Relaxed surfaces of ZnY4Te3 (R-3m)

Miller indices refer to the conventional cell with roughly a = 4.3 Å, c = 41.4 Å. A slab's termination, or an adsorbate's site, needn't be the most stable one. Unless it was free, the lattice is the bulk crystal's, which may come from another functional.

A (0 1 -1 11) slab (12 Te, 16 Y and 4 Zn atoms), relaxed in r2SCAN+rVV10 with the first 12 atoms held:
32
Lattice="4.2098 0 0 2.1049 19.7861 0 0 0 25.6494" pbc="T T F"
Y 4.21 2.126 10.79
Te 2.105 4.363 11.192
Y 4.21 6.531 11.53
Te 2.105 8.742 11.908
Y 4.21 10.952 12.285
Te 2.105 13.12 12.624
Y 4.21 15.358 13.026
Zn 2.105 17.403 13.252
Y 4.21 19.449 13.478
Te 4.21 1.9 13.88
Y 2.105 4.068 14.218
Te 4.21 6.279 14.596
Zn 4.208 2.642 7.836
Y 2.103 0.771 7.955
Y 2.104 4.59 8.261
Te 4.21 6.919 8.302
Y 2.105 9.024 9.038
Te 4.21 11.254 8.974
Y 2.105 13.343 9.744
Te 4.21 15.526 9.668
Y 2.106 17.693 10.376
Zn 4.211 19.687 10.626
Y 2.105 8.551 14.989
Te 4.21 10.713 15.472
Y 2.106 12.952 15.545
Zn 4.211 14.977 15.898
Y 2.106 17.044 16.037
Y 4.21 1.496 16.756
Te 4.211 19.129 16.839
Te 2.105 3.597 17.495
Y 4.21 5.881 17.477
Te 2.105 7.901 18.014

A (0 1 -1 11) slab (24 Te, 32 Y and 8 Zn atoms), relaxed in r2SCAN+rVV10 with the first 26 atoms held:
64
Lattice="8.4197 0 0 2.1049 19.7861 0 0 0 26.0515" pbc="T T F"
Te 2.105 18.047 11.054
Te 6.315 18.047 11.054
Y 2.105 0.498 11.456
Y 6.315 0.498 11.456
Zn 4.21 2.544 11.682
Zn 8.42 2.544 11.682
Y 2.105 4.589 11.908
Y 6.315 4.589 11.908
Te 4.21 6.826 12.31
Te 8.42 6.826 12.31
Y 2.105 8.995 12.648
Y 6.315 8.995 12.648
Te 4.21 11.205 13.026
Te 8.42 11.205 13.026
Y 2.105 13.415 13.403
Y 6.315 13.415 13.403
Te 4.21 15.584 13.742
Te 8.42 15.584 13.742
Y 2.105 17.821 14.144
Y 6.315 17.821 14.144
Zn 2.105 0.08 14.37
Zn 6.315 0.08 14.37
Y 4.21 2.126 14.596
Y 8.42 2.126 14.596
Te 2.105 4.363 14.998
Te 6.315 4.363 14.998
Te 8.418 16.321 7.562
Te 2.103 0.773 8.034
Te 6.318 0.73 8.194
Y 2.13 18.347 8.163
Y 6.291 18.351 8.164
Y 4.21 2.873 8.877
Y 8.422 2.883 8.88
Zn 6.302 4.94 9.023
Zn 2.119 4.953 9.024
Y 4.215 6.981 9.365
Y 8.417 6.955 9.361
Te 2.095 9.264 9.396
Te 6.326 9.269 9.397
Y 4.208 11.361 10.156
Y 8.422 11.399 10.152
Te 2.13 13.647 10.175
Te 6.29 13.645 10.176
Y 8.42 15.812 10.638
Y 4.21 15.863 10.698
Y 8.42 6.547 15.353
Y 4.21 6.598 15.413
Te 2.08 8.763 15.876
Te 6.339 8.765 15.876
Y 4.208 11.011 15.899
Y 8.421 11.049 15.895
Te 2.115 13.146 16.655
Te 6.304 13.141 16.654
Y 8.414 15.429 16.687
Y 4.213 15.455 16.69
Zn 2.091 17.457 17.027
Zn 6.327 17.47 17.029
Y 4.208 19.527 17.171
Y 8.42 19.537 17.174
Te 4.207 1.894 17.858
Y 2.08 4.063 17.888
Y 6.339 4.059 17.887
Te 8.422 1.851 18.018
Te 4.212 6.089 18.49

A (0 1 -1 14) slab (15 Te, 20 Y and 5 Zn atoms), relaxed in r2SCAN+rVV10 with the first 17 atoms held:
40
Lattice="4.2098 0 0 0 22.4111 0 0 0 28.8707" pbc="T T F"
Y 2.105 1.022 12.226
Y 0 12.373 12.396
Te 0 3.171 12.866
Zn 2.105 14.376 12.866
Y 0 16.38 13.335
Y 2.105 5.32 13.505
Te 2.105 18.553 14.003
Te 0 7.432 14.102
Y 0 20.665 14.599
Y 2.105 9.605 14.769
Te 2.105 0.403 15.239
Zn 0 11.609 15.239
Y 2.105 13.612 15.708
Y 0 2.552 15.878
Te 0 15.785 16.376
Te 2.105 4.664 16.475
Y 2.105 17.897 16.972
Y 0 18.1 7.93
Zn 2.105 20.022 8.112
Y 0 21.946 8.821
Te 2.105 1.818 9.08
Y 0 3.821 10.046
Y 2.105 15.262 10.141
Te 2.105 6.06 10.265
Zn 0 17.076 10.517
Y 2.105 19.18 10.941
Y 0 8.06 11.276
Te 2.105 10.246 11.48
Te 0 21.327 11.71
Y 0 6.861 16.972
Zn 2.105 8.82 17.57
Te 0 20.059 17.554
Y 0 10.867 17.939
Y 2.105 22.229 18.425
Te 0 1.862 18.81
Te 2.105 12.839 18.993
Y 0 14.988 19.165
Te 2.105 16.966 20.141
Y 0 19.197 20.37
Te 2.105 21.108 21.237

A (0 1 -1 11) slab (12 Te, 16 Y and 4 Zn atoms), relaxed in r2SCAN+rVV10 with the first 12 atoms held:
32
Lattice="4.2098 0 0 2.1049 19.7861 0 0 0 25.6742" pbc="T T F"
Te 2.105 18.047 11.054
Y 2.105 0.498 11.456
Zn 4.21 2.544 11.682
Y 2.105 4.589 11.908
Te 4.21 6.826 12.31
Y 2.105 8.995 12.648
Te 4.21 11.205 13.026
Y 2.105 13.415 13.403
Te 4.21 15.584 13.742
Y 2.105 17.821 14.144
Zn 2.105 0.08 14.37
Y 4.21 2.126 14.596
Te 4.21 16.325 7.621
Te 2.105 0.814 8.116
Y 2.105 18.38 8.132
Y 4.21 2.921 8.891
Zn 2.105 4.979 9.022
Y 4.21 6.982 9.362
Te 2.105 9.276 9.406
Y 4.21 11.382 10.157
Te 2.105 13.627 10.205
Y 4.21 15.823 10.63
Te 2.105 4.37 14.873
Y 4.21 6.547 15.387
Te 2.105 8.758 15.907
Y 4.21 11.043 15.902
Te 2.105 13.169 16.659
Y 4.21 15.492 16.694
Zn 2.105 17.535 17.024
Y 4.21 19.616 17.191
Y 2.105 4.203 17.753
Te 4.21 2.006 17.902

A (0 1 -1 14) slab (15 Te, 20 Y and 5 Zn atoms), relaxed in r2SCAN+rVV10 with the first 14 atoms held:
40
Lattice="4.2098 0 0 0 22.4111 0 0 0 27.2639" pbc="T T F"
Y 2.105 13.612 11.729
Y 0 2.552 11.899
Te 0 15.785 12.396
Te 2.105 4.664 12.495
Y 2.105 17.897 12.992
Y 0 6.837 13.162
Zn 2.105 8.841 13.632
Te 0 20.046 13.632
Y 0 10.844 14.102
Y 2.105 22.196 14.272
Te 2.105 13.017 14.769
Te 0 1.896 14.868
Y 0 15.129 15.365
Y 2.105 4.069 15.535
Te 0 21.641 7.65
Y 2.105 1.145 8.51
Te 0 3.402 8.707
Y 0 12.559 8.719
Zn 2.105 14.427 8.846
Y 0 16.31 9.491
Y 2.105 5.388 9.688
Te 0 7.524 9.865
Te 2.105 18.567 9.9
Y 0 20.7 10.544
Y 2.105 9.545 10.839
Te 2.105 0.397 11.341
Zn 0 11.484 11.311
Te 2.105 17.285 15.923
Zn 0 6.198 15.952
Y 2.105 8.137 16.425
Y 0 19.392 16.72
Te 0 10.158 17.398
Te 2.105 21.525 17.364
Y 2.105 12.294 17.576
Y 0 1.372 17.773
Zn 2.105 3.254 18.418
Y 0 5.122 18.545
Te 0 14.279 18.557
Y 2.105 16.537 18.754
Te 0 18.452 19.614

A (0 1 -1 17) slab (15 Te, 20 Y and 5 Zn atoms), relaxed in r2SCAN+rVV10 with the first 17 atoms held:
40
Lattice="4.2098 0 0 2.1049 25.2905 0 0 0 27.0487" pbc="T T F"
Te 4.21 0.707 11.46
Y 4.21 9.913 11.856
Te 4.21 18.893 11.932
Y 2.105 2.787 12.298
Zn 2.105 11.864 12.511
Y 2.105 20.94 12.724
Te 4.21 4.834 13.09
Y 4.21 13.814 13.167
Te 4.21 23.02 13.563
Y 2.105 6.935 13.959
Te 2.105 15.915 14.035
Y 2.105 25.099 14.401
Zn 4.21 8.885 14.614
Y 4.21 17.962 14.827
Te 2.105 1.856 15.193
Y 2.105 10.836 15.27
Te 2.105 20.041 15.666
Te 4.21 25.17 7.718
Y 4.21 15.925 7.883
Zn 2.105 17.792 8.285
Y 4.21 1.731 8.719
Y 4.21 19.659 9.09
Te 2.105 3.944 9.178
Te 2.105 21.869 9.689
Y 2.105 13.029 9.895
Y 4.21 5.814 10.367
Zn 4.21 14.793 10.441
Y 4.21 23.942 10.503
Te 2.105 7.939 10.755
Y 2.105 16.795 11.08
Y 4.21 3.991 15.899
Te 4.21 12.788 16.372
Zn 2.105 5.816 16.729
Y 4.21 22.148 16.668
Y 2.105 14.905 16.754
Y 4.21 7.661 17.113
Te 2.105 24.144 17.259
Te 4.21 16.775 17.925
Y 2.105 18.978 18.393
Te 4.21 20.808 19.408

A (1 0 -1 13) slab (30 Te, 40 Y and 10 Zn atoms), relaxed in r2SCAN+rVV10:
80
Lattice="4.2098 0 0 0 43.0062 0 0 0 27.6663" pbc="T T F"
Zn 0 0.859 7.629
Te 0 6.491 7.6
Te 0 12.401 8.203
Y 0 9.374 8.452
Te 2.105 27.48 8.574
Y 0 3.551 8.705
Te 2.105 33.182 8.754
Y 2.105 24.498 8.961
Y 0 15.299 9.19
Te 0 18.378 9.315
Te 2.105 39.051 9.317
Y 2.105 30.268 9.474
Y 2.105 0.716 9.729
Y 2.105 36.09 9.665
Y 2.105 6.26 9.895
Y 0 21.409 10.132
Y 2.105 12.124 10.448
Te 2.105 9.138 10.497
Zn 2.105 3.567 10.761
Zn 0 24.188 10.752
Y 0 27.085 10.922
Y 0 33.126 10.996
Te 2.105 15.004 11.191
Y 2.105 17.965 11.51
Te 0 30.085 11.53
Y 0 39.106 11.5
Te 0 42.194 11.484
Zn 0 5.126 11.696
Te 0 36.078 11.733
Y 0 2.237 12.268
Te 2.105 20.876 12.257
Y 0 8.274 12.588
Te 0 11.489 12.681
Y 2.105 23.907 12.77
Zn 2.105 26.804 13.013
Te 2.105 32.871 13.219
Y 0 14.454 13.255
Y 2.105 5.207 13.832
Te 0 17.448 13.833
Y 2.105 29.689 13.834
Te 2.105 38.951 13.833
Y 2.105 42.042 13.765
Y 2.105 35.86 13.901
Te 2.105 2.025 14.447
Y 0 20.443 14.411
Zn 2.105 8.092 14.653
Y 2.105 10.989 14.896
Te 0 23.407 14.985
Y 0 26.623 15.079
Te 2.105 14.02 15.409
Y 0 32.659 15.398
Te 0 41.825 15.933
Zn 0 29.77 15.97
Te 0 4.811 16.136
Y 2.105 16.931 16.156
Te 0 35.708 16.183
Y 0 38.796 16.166
Te 2.105 19.892 16.475
Y 0 1.771 16.67
Y 0 7.812 16.744
Zn 0 10.709 16.914
Zn 2.105 31.329 16.905
Y 2.105 22.772 17.219
Te 2.105 25.758 17.169
Y 0 13.487 17.534
Y 2.105 28.636 17.772
Y 2.105 34.181 17.937
Y 2.105 41.813 18.001
Y 2.105 4.628 18.192
Te 2.105 38.851 18.35
Te 0 16.518 18.351
Y 0 19.597 18.477
Y 2.105 10.398 18.706
Te 2.105 1.715 18.912
Y 0 31.345 18.961
Te 2.105 7.417 19.092
Y 0 25.523 19.214
Te 0 22.496 19.463
Zn 0 34.037 20.037
Te 0 28.406 20.067
